Relaxed structures from a DFT study of the Σ7 (321)[-111] symmetric tilt grain boundary in diamond-cubic Si

They can include metastable forms and reference structures, such as a clean host or a free molecule. Learned potentials proposed many of the starting structures, and made any amorphous part.

One form of the boundary (Si84), relaxed in r2SCAN:
84
Lattice="6.2865 5.8805 0 -3.1432 5.8805 0 0 0 30.6674" pbc="T T T"
Si -2.721 5.838 0.674
Si -0.359 5.818 0.701
Si -0.366 2.052 1.379
Si 3.562 8.004 1.392
Si 3.561 4.2 2.152
Si 2.767 10.076 2.199
Si 0.439 6.239 2.879
Si 2.798 6.341 2.851
Si -0.364 8.341 3.532
Si 0.409 2.458 3.552
Si -0.412 4.539 4.294
Si 3.549 10.492 4.429
Si 3.59 6.804 5.031
Si -0.338 0.857 5.12
Si 0.565 8.76 5.631
Si 2.848 8.857 6.004
Si 2.764 4.935 6.127
Si 0.493 4.224 6.405
Si 0.442 1.92 7.113
Si -0.392 7.654 7.437
Si 0.406 5.629 8.234
Si 2.728 5.454 8.37
Si 2.704 9.215 8.514
Si 3.511 3.357 8.966
Si -0.362 1.376 9.319
Si 3.592 7.262 9.489
Si 3.462 10.958 10.015
Si -0.499 5.06 10.27
Si 0.385 2.965 10.898
Si 2.733 2.933 11.09
Si 0.361 6.706 11.724
Si 2.731 6.767 11.651
Si 2.711 10.539 12.278
Si 3.514 4.676 12.435
Si -0.427 2.531 13.067
Si 3.498 8.455 13.085
Si 0.362 0.438 13.795
Si -0.422 6.294 13.883
Si 0.367 4.184 14.555
Si 2.723 4.238 14.607
Si 0.361 7.997 15.306
Si 2.716 8.03 15.271
Si 3.502 5.943 16.035
Si 5.864 5.923 16.008
Si -0.419 3.757 16.726
Si 3.509 9.709 16.712
Si 0.376 1.685 17.533
Si -0.417 7.561 17.486
Si 0.345 5.42 18.185
Si 2.704 5.522 18.212
Si 3.507 3.42 18.866
Si 2.734 9.303 18.885
Si 3.555 7.222 19.628
Si -0.406 1.269 19.763
Si -0.446 4.957 20.364
Si 3.482 10.904 20.454
Si 2.578 3.001 20.964
Si 0.295 2.904 21.338
Si 0.379 6.826 21.461
Si 2.65 7.537 21.739
Si 2.701 9.841 22.447
Si 3.535 4.107 22.77
Si 2.737 6.132 23.568
Si 0.416 6.307 23.704
Si 0.439 2.546 23.847
Si -0.368 8.404 24.3
Si 3.505 10.385 24.653
Si -0.448 4.499 24.823
Si -0.319 0.803 25.348
Si 3.642 6.701 25.604
Si 2.758 8.795 26.232
Si 0.41 8.828 26.424
Si 0.412 4.994 26.984
Si 2.782 5.055 27.058
Si 0.433 1.222 27.612
Si -0.371 7.085 27.769
Si -0.355 3.306 28.419
Si 3.57 9.23 28.401
Si 2.781 11.323 29.129
Si 3.566 5.467 29.217
Si 0.42 7.523 29.941
Si 2.776 7.577 29.889
Si 0.428 3.731 30.605
Si 2.782 3.764 30.639

One form of the boundary (Si168), relaxed in r2SCAN:
168
Lattice="15.7162 5.8805 0 -3.1432 5.8805 0 0 0 30.6659" pbc="T T T"
Si 3.551 6.895 0.017
Si 5.907 6.918 0.044
Si 3.538 3.126 0.749
Si 12.176 9.019 0.669
Si 5.903 3.092 0.779
Si 9.82 9.031 0.757
Si 2.749 5.217 1.442
Si 0.385 5.279 1.444
Si 9.819 5.295 1.489
Si 12.174 5.252 1.494
Si 0.377 1.518 2.123
Si 2.726 1.468 2.24
Si 6.7 7.358 2.216
Si 9.039 7.382 2.301
Si 12.955 9.447 2.828
Si -0.392 3.626 2.897
Si 9.065 3.6 2.934
Si 6.705 3.489 2.959
Si 12.155 11.547 3.483
Si 3.574 5.631 3.585
Si 5.936 5.604 3.58
Si 12.945 5.683 3.692
Si 12.105 7.817 4.296
Si 2.701 7.665 4.382
Si 3.506 1.879 4.471
Si 9.793 7.804 4.562
Si 0.486 4.184 5.035
Si 2.824 4.025 5.109
Si 9.846 4.004 5.131
Si 9.053 9.963 5.296
Si 0.377 0.319 5.579
Si 6.844 5.916 5.701
Si -0.426 6.14 6.018
Si 9.122 6.052 6.089
Si -0.411 2.425 6.157
Si 5.89 7.96 6.201
Si 12.984 8.543 6.3
Si 3.624 7.205 6.47
Si 3.596 4.872 7.17
Si 12.193 10.571 7.159
Si 5.906 4.691 7.466
Si 9.882 10.753 7.455
Si 13.054 7.205 8.154
Si 6.698 2.662 8.325
Si -0.397 2.08 8.423
Si -0.308 6.052 8.536
Si 5.875 8.305 8.468
Si 9.004 6.14 8.607
Si -2.586 5.916 8.924
Si 6.664 6.199 9.046
Si 2.767 4.082 9.329
Si 0.416 4.004 9.494
Si 9.111 9.905 9.515
Si 9.916 4.184 9.59
Si 3.507 1.923 10.063
Si 12.131 7.665 10.243
Si 9.792 7.759 10.154
Si 2.675 7.817 10.328
Si 3.515 5.683 10.933
Si 13.003 5.631 11.039
Si 12.222 11.485 11.045
Si 5.869 5.667 11.142
Si -0.365 3.6 11.691
Si 9.038 3.626 11.728
Si 12.991 9.369 11.666
Si 6.669 3.567 11.796
Si 2.753 1.502 12.324
Si 0.414 1.477 12.408
Si 9.013 7.349 12.384
Si 6.663 7.398 12.502
Si 0.39 5.295 13.135
Si 2.745 5.252 13.13
Si 12.178 5.217 13.183
Si 9.814 5.279 13.181
Si 12.189 8.973 13.845
Si 3.533 3.151 13.868
Si 9.825 9.007 13.876
Si 5.889 3.138 13.956
Si -0.38 1.037 14.58
Si 3.53 6.902 14.637
Si 12.98 6.895 14.607
Si 5.885 6.966 14.682
Si -0.387 4.859 15.321
Si 12.974 10.676 15.276
Si 6.666 4.843 15.377
Si 9.022 4.866 15.35
Si 0.397 2.742 16.002
Si 2.753 2.73 16.09
Si 9.034 8.635 16.082
Si 6.67 8.669 16.112
Si 0.399 6.509 16.827
Si 2.754 6.466 16.822
Si 9.824 6.544 16.775
Si 12.188 6.482 16.777
Si 5.873 4.403 17.549
Si 12.196 10.243 17.456
Si 3.534 4.379 17.634
Si 9.846 10.293 17.573
Si -0.382 2.314 18.161
Si 12.965 8.135 18.23
Si 3.508 8.161 18.267
Si 5.868 8.272 18.292
Si 0.418 0.214 18.816
Si 8.999 6.13 18.918
Si 6.637 6.157 18.913
Si -0.372 6.078 19.025
Si 0.468 3.944 19.629
Si 9.872 4.096 19.715
Si 9.067 9.882 19.804
Si 2.78 3.957 19.895
Si 12.086 7.577 20.368
Si 9.749 7.736 20.442
Si 2.727 7.757 20.464
Si 3.52 1.798 20.629
Si 12.196 11.442 20.912
Si 5.729 5.845 21.034
Si 12.999 5.621 21.351
Si 3.451 5.709 21.422
Si 6.683 3.801 21.534
Si 12.984 9.336 21.49
Si -0.411 3.218 21.633
Si 8.949 4.556 21.803
Si 0.38 1.19 22.492
Si 8.977 6.889 22.503
Si 2.691 1.008 22.788
Si 6.667 7.07 22.799
Si -0.481 4.556 23.487
Si 5.875 9.099 23.658
Si 6.698 3.456 23.801
Si 12.97 9.681 23.756
Si 3.569 5.621 23.94
Si 12.881 5.709 23.869
Si 15.159 5.845 24.257
Si 5.909 5.562 24.379
Si 9.806 7.679 24.662
Si 3.462 1.856 24.848
Si 12.157 7.757 24.827
Si 2.657 7.577 24.923
Si 9.066 9.838 25.396
Si 2.781 4.002 25.487
Si 0.442 4.096 25.576
Si 9.898 3.944 25.661
Si 9.058 6.078 26.266
Si 0.351 0.276 26.378
Si -0.431 6.13 26.372
Si 6.704 6.094 26.474
Si -0.418 2.392 26.999
Si 12.938 8.161 27.024
Si 3.535 8.135 27.061
Si 5.904 8.194 27.129
Si 3.56 4.412 27.717
Si 9.82 10.259 27.657
Si 12.159 10.284 27.741
Si 5.91 4.363 27.835
Si 0.394 6.544 28.516
Si 2.759 6.482 28.514
Si 9.828 6.509 28.463
Si 12.183 6.466 28.468
Si 0.383 2.788 29.178
Si 2.748 2.754 29.209
Si 9.04 8.61 29.201
Si 6.683 8.622 29.289
Si -0.407 4.866 29.94
Si 12.953 10.724 29.913
Si 6.688 4.795 30.015
Si 9.042 4.859 29.97
Si -0.402 1.085 30.608
Si 12.96 6.902 30.654

The boundary's supercell (Si252), relaxed in r2SCAN:
252
Lattice="12.5729 -5.8805 0 3.1432 11.7609 0 0 0 30.6674" pbc="T T T"
Si 2.782 -0.058 0.701
Si 12.211 -0.058 0.7
Si 0.421 -0.039 0.674
Si 9.85 -0.038 0.674
Si 6.707 5.842 0.675
Si 9.069 5.822 0.701
Si 9.847 -3.754 1.39
Si 12.205 -3.825 1.377
Si 6.704 2.127 1.39
Si 9.061 2.056 1.378
Si 5.917 7.937 1.377
Si 3.56 8.007 1.39
Si 6.702 -1.677 2.151
Si 9.05 -1.684 2.196
Si 3.558 4.203 2.151
Si 5.906 4.197 2.196
Si 12.987 4.203 2.15
Si 2.763 10.077 2.196
Si 5.938 0.464 2.85
Si 2.794 6.343 2.85
Si 12.225 6.343 2.85
Si 3.58 0.362 2.878
Si 13.01 0.361 2.877
Si 9.867 6.242 2.878
Si 2.776 2.462 3.533
Si 12.206 2.462 3.533
Si 9.062 8.343 3.533
Si 12.977 -3.422 3.553
Si 9.835 2.46 3.552
Si 6.691 8.34 3.552
Si 12.157 -1.34 4.292
Si 9.015 4.541 4.293
Si 5.871 10.421 4.293
Si 9.831 -1.268 4.428
Si 6.689 4.611 4.428
Si 3.545 10.491 4.428
Si 6.728 0.924 5.032
Si 3.585 6.803 5.031
Si 13.015 6.804 5.032
Si 12.229 -5.025 5.12
Si 9.086 0.857 5.12
Si 5.943 6.737 5.119
Si 6.847 -3.001 5.631
Si 3.703 2.88 5.631
Si 13.135 2.88 5.63
Si 9.131 -2.904 6.003
Si 5.987 2.977 6.003
Si 2.846 8.856 6.003
Si 5.901 -0.945 6.126
Si 2.756 4.934 6.126
Si 12.188 4.935 6.127
Si 3.631 -1.66 6.405
Si 13.059 -1.661 6.404
Si 9.919 4.221 6.404
Si 13.011 -3.964 7.111
Si 9.87 1.917 7.111
Si 6.726 7.797 7.111
Si 2.746 1.769 7.435
Si 12.178 1.769 7.433
Si 9.034 7.65 7.435
Si 3.545 -0.256 8.232
Si 12.976 -0.256 8.231
Si 9.832 5.625 8.232
Si 5.868 -0.43 8.369
Si 2.725 5.45 8.37
Si 12.154 5.449 8.37
Si 8.991 -2.552 8.511
Si 5.848 3.329 8.511
Si 2.704 9.21 8.511
Si 6.652 -2.527 8.963
Si 3.51 3.352 8.963
Si 12.939 3.353 8.962
Si 12.211 -4.512 9.318
Si 9.068 1.368 9.317
Si 5.924 7.249 9.317
Si 9.879 -4.503 9.487
Si 6.736 1.377 9.486
Si 3.592 7.259 9.486
Si 9.747 -0.809 10.012
Si 6.604 5.071 10.013
Si 3.461 10.952 10.013
Si 2.644 -0.829 10.268
Si 12.073 -0.828 10.267
Si 8.93 5.052 10.268
Si 12.959 -2.921 10.895
Si 9.815 2.959 10.895
Si 6.672 8.838 10.896
Si 2.734 2.928 11.087
Si 12.163 2.929 11.087
Si 9.019 8.808 11.087
Si 5.874 0.881 11.649
Si 2.732 6.762 11.649
Si 3.505 0.82 11.721
Si 12.935 0.821 11.72
Si 9.792 6.701 11.72
Si 12.161 6.762 11.65
Si 8.996 -1.227 12.28
Si 5.853 4.653 12.28
Si 15.283 4.653 12.28
Si 6.659 -1.209 12.434
Si 3.516 4.671 12.434
Si 12.946 4.672 12.435
Si 12.145 -3.354 13.066
Si 9.786 -3.31 13.085
Si 9.002 2.526 13.066
Si 6.643 2.57 13.085
Si 5.858 8.406 13.066
Si 3.499 8.451 13.085
Si 0.363 0.435 13.794
Si 9.792 0.435 13.794
Si 6.649 6.314 13.793
Si 2.722 0.409 13.88
Si 12.151 0.409 13.88
Si 9.009 6.29 13.88
Si 12.942 -1.7 14.553
Si 5.868 -1.648 14.606
Si 2.724 4.232 14.606
Si 9.799 4.181 14.552
Si 12.154 4.233 14.606
Si 6.656 10.061 14.552
Si 9.003 -3.736 15.272
Si 3.507 2.112 15.303
Si 5.859 2.145 15.272
Si 12.936 2.112 15.304
Si 2.716 8.025 15.272
Si 9.793 7.993 15.304
Si 9.009 0.038 16.008
Si 6.648 0.058 16.035
Si 3.505 5.938 16.034
Si 5.866 5.919 16.008
Si 12.934 5.939 16.035
Si 15.295 5.919 16.008
Si 9.799 -2.056 16.711
Si 12.156 -2.126 16.724
Si 6.655 3.824 16.711
Si 9.012 3.754 16.723
Si 5.869 9.635 16.724
Si 3.511 9.705 16.711
Si 12.953 -4.197 17.53
Si 2.729 1.678 17.484
Si 9.81 1.684 17.53
Si 12.158 1.678 17.484
Si 6.666 7.564 17.53
Si 9.015 7.557 17.485
Si 3.492 -0.463 18.183
Si 12.922 -0.463 18.183
Si 5.849 -0.362 18.212
Si 9.778 5.417 18.183
Si 2.706 5.52 18.211
Si 12.136 5.519 18.211
Si 6.654 -2.463 18.866
Si 9.025 -2.46 18.886
Si 3.51 3.419 18.866
Si 5.882 3.421 18.886
Si 12.94 3.418 18.866
Si 2.739 9.302 18.886
Si 9.845 -4.541 19.627
Si 6.701 1.34 19.627
Si 3.559 7.221 19.626
Si 12.171 -4.611 19.762
Si 9.028 1.269 19.762
Si 5.885 7.149 19.762
Si 2.702 -0.924 20.365
Si 12.131 -0.923 20.365
Si 8.988 4.956 20.365
Si 9.773 -0.856 20.453
Si 6.631 5.024 20.453
Si 3.487 10.905 20.454
Si 2.582 3 20.963
Si 12.013 3.001 20.965
Si 8.87 8.881 20.964
Si 12.87 -2.976 21.337
Si 9.729 2.903 21.337
Si 6.586 8.784 21.337
Si 3.528 0.946 21.46
Si 12.96 0.946 21.46
Si 9.815 6.826 21.46
Si 5.797 1.66 21.738
Si 2.657 7.541 21.738
Si 12.085 7.541 21.739
Si 8.99 -1.916 22.445
Si 5.847 3.964 22.445
Si 2.705 9.844 22.445
Si 6.683 -1.77 22.768
Si 3.538 4.111 22.767
Si 12.97 4.111 22.768
Si 5.884 0.256 23.566
Si 2.74 6.136 23.565
Si 12.171 6.137 23.566
Si 3.562 0.431 23.704
Si 12.991 0.431 23.703
Si 9.849 6.311 23.703
Si 13.012 -3.33 23.845
Si 9.868 2.552 23.845
Si 6.726 8.432 23.845
Si 2.778 2.528 24.296
Si 12.206 2.528 24.296
Si 9.064 8.407 24.297
Si 9.792 -1.368 24.651
Si 6.648 4.512 24.65
Si 3.505 10.392 24.651
Si 12.124 -1.378 24.82
Si 8.98 4.503 24.82
Si 5.837 10.384 24.821
Si 12.255 -5.071 25.347
Si 9.113 0.809 25.346
Si 5.969 6.69 25.346
Si 6.787 0.828 25.602
Si 3.643 6.708 25.601
Si 13.073 6.71 25.602
Si 9.045 -2.958 26.23
Si 5.901 2.922 26.229
Si 2.758 8.801 26.229
Si 6.697 -2.928 26.421
Si 3.553 2.952 26.421
Si 12.983 2.953 26.42
Si 3.555 -0.882 26.984
Si 12.984 -0.882 26.983
Si 9.842 4.999 26.983
Si 5.924 -0.82 27.054
Si 2.781 5.06 27.054
Si 12.211 5.06 27.054
Si 0.434 1.227 27.614
Si 9.863 1.228 27.614
Si 6.72 7.107 27.613
Si 2.771 1.208 27.768
Si 12.2 1.209 27.768
Si 9.057 7.09 27.768
Si 12.217 -2.57 28.419
Si 9.858 -2.525 28.4
Si 9.074 3.311 28.419
Si 6.714 3.354 28.4
Si 3.571 9.235 28.4
Si 5.93 9.19 28.419
Si 9.067 -0.434 29.127
Si 5.924 5.446 29.127
Si 15.354 5.446 29.128
Si 6.708 -0.41 29.214
Si 3.565 5.471 29.214
Si 12.995 5.472 29.214
Si 9.061 -4.18 29.886
Si 3.562 1.648 29.94
Si 12.992 1.648 29.939
Si 5.917 1.699 29.886
Si 9.848 7.528 29.94
Si 2.775 7.58 29.886
Si 5.923 -2.112 30.638
Si 13 -2.144 30.606
Si 9.857 3.736 30.605
Si 2.78 3.769 30.637
Si 12.209 3.769 30.637
Si 6.714 9.616 30.606

The cleaved cell (Si84), relaxed in r2SCAN:
84
Lattice="6.2865 5.8805 0 -3.1432 5.8805 0 0 0 43.6674" pbc="T T F"
Si 1.722 1.661 6.855
Si 2.447 5.658 7.037
Si 0.231 6.12 7.622
Si 3.082 3.451 7.723
Si 2.198 9.134 8.341
Si -0.193 1.312 8.497
Si 3.545 7.178 8.465
Si -0.548 4.902 9.401
Si 3.36 10.918 9.377
Si 0.425 2.899 10.119
Si 2.814 2.978 10.094
Si 0.38 6.697 10.745
Si 2.777 6.731 10.722
Si 3.527 4.658 11.581
Si 2.719 10.535 11.616
Si 3.519 8.409 12.236
Si -0.402 2.531 12.279
Si 0.404 0.462 13.037
Si -0.38 6.324 12.978
Si 0.381 4.216 13.719
Si 2.731 4.234 13.758
Si 0.393 8.002 14.443
Si 2.746 8.014 14.431
Si 3.528 5.935 15.196
Si 5.892 5.933 15.221
Si -0.397 3.782 15.893
Si 3.534 9.707 15.875
Si -0.391 7.569 16.634
Si 0.404 1.711 16.713
Si 0.371 5.438 17.354
Si 2.728 5.527 17.376
Si 3.533 3.429 18.024
Si 2.76 9.312 18.051
Si 3.581 7.232 18.794
Si -0.379 1.291 18.938
Si -0.42 4.976 19.535
Si 3.509 10.922 19.617
Si 2.604 3.017 20.126
Si 0.321 2.925 20.509
Si 0.406 6.845 20.626
Si 2.675 7.554 20.903
Si 2.727 9.858 21.61
Si 3.563 4.129 21.931
Si 2.762 6.151 22.732
Si 0.44 6.33 22.866
Si 0.467 2.566 23.01
Si -0.34 8.426 23.462
Si 3.528 10.401 23.823
Si -0.425 4.52 23.979
Si -0.294 0.819 24.509
Si 3.667 6.717 24.768
Si 2.782 8.806 25.405
Si 0.435 8.841 25.59
Si 0.439 5.011 26.138
Si 2.808 5.067 26.221
Si 0.458 1.232 26.776
Si -0.348 7.092 26.932
Si -0.328 3.321 27.568
Si 3.599 9.229 27.581
Si 2.807 11.324 28.284
Si 3.589 5.468 28.385
Si 0.447 7.528 29.104
Si 2.798 7.568 29.078
Si 0.444 3.745 29.751
Si 2.8 3.761 29.801
Si -2.678 5.847 30.486
Si -0.317 5.83 30.547
Si -0.368 2.054 31.155
Si 3.568 7.956 31.276
Si 3.606 4.172 31.98
Si 2.812 10.071 31.996
Si 0.446 6.223 32.759
Si 2.826 6.263 32.773
Si 0.43 2.449 33.296
Si -0.347 8.348 33.365
Si -0.382 4.505 34.174
Si 3.521 10.486 34.265
Si -0.157 0.94 34.985
Si 3.701 6.67 35
Si 2.439 8.611 35.274
Si 0.076 8.696 35.666
Si 0.963 4.091 36.041
Si 2.973 5.011 36.514
Si 1.229 1.862 36.813

The cleaved cell (Si84), relaxed in r2SCAN:
84
Lattice="6.2865 5.8805 0 -3.1432 5.8805 0 0 0 43.6674" pbc="T T F"
Si 1.728 5.436 6.585
Si 2.457 9.435 6.764
Si 3.386 4.02 7.356
Si 3.087 7.225 7.457
Si 5.358 7.033 8.04
Si -0.192 5.096 8.225
Si 3.552 10.959 8.19
Si 2.6 2.804 9.135
Si 0.224 2.933 9.076
Si 2.8 6.759 9.818
Si 0.416 6.676 9.858
Si 3.524 4.604 10.48
Si 2.776 10.526 10.453
Si -0.426 2.546 11.307
Si 3.524 8.446 11.285
Si 0.37 0.438 11.982
Si -0.41 6.304 12.022
Si 0.41 4.215 12.73
Si 2.769 4.234 12.717
Si 0.371 7.998 13.457
Si 2.721 8.026 13.453
Si 3.533 5.94 14.175
Si 5.892 5.936 14.193
Si -0.392 3.775 14.894
Si 3.534 9.716 14.876
Si -0.397 7.573 15.645
Si 0.4 1.705 15.707
Si 0.37 5.438 16.35
Si 2.728 5.528 16.359
Si 3.535 3.434 17.025
Si 2.763 9.32 17.052
Si 3.577 7.233 17.785
Si -0.385 1.288 17.931
Si -0.42 4.978 18.531
Si 3.508 10.925 18.619
Si 2.605 3.02 19.125
Si 0.32 2.925 19.501
Si 0.405 6.847 19.624
Si 2.674 7.553 19.898
Si 2.726 9.857 20.608
Si 3.562 4.127 20.932
Si 2.762 6.149 21.729
Si 0.44 6.328 21.865
Si 0.464 2.567 22.001
Si -0.342 8.423 22.461
Si 3.528 10.403 22.817
Si -0.425 4.517 22.979
Si -0.295 0.825 23.501
Si 3.666 6.714 23.767
Si 2.782 8.807 24.395
Si 0.435 8.838 24.588
Si 0.437 5.006 25.141
Si 2.806 5.061 25.221
Si 0.459 1.244 25.763
Si -0.347 7.089 25.931
Si -0.331 3.325 26.584
Si 3.597 9.233 26.566
Si 2.806 11.335 27.256
Si 3.591 5.463 27.383
Si 0.445 7.521 28.105
Si 2.803 7.568 28.055
Si 2.8 3.75 28.802
Si 0.449 3.761 28.776
Si -2.693 5.857 29.451
Si -0.337 5.849 29.571
Si -0.336 2.058 30.185
Si 3.594 7.979 30.23
Si 2.789 10.076 30.928
Si 3.578 4.164 30.985
Si 2.81 6.285 31.672
Si 0.463 6.291 31.774
Si 0.437 2.46 32.36
Si -0.334 8.405 32.506
Si -0.348 4.533 33.145
Si 3.605 10.489 33.101
Si -0.361 0.788 33.846
Si 3.555 6.682 33.872
Si 2.828 8.81 34.501
Si 0.511 8.892 34.718
Si 0.436 4.145 35.316
Si 2.662 5.071 35.346
Si 0.644 1.767 35.72
Si -0.261 6.991 35.847
Si 1.092 5.541 37.083
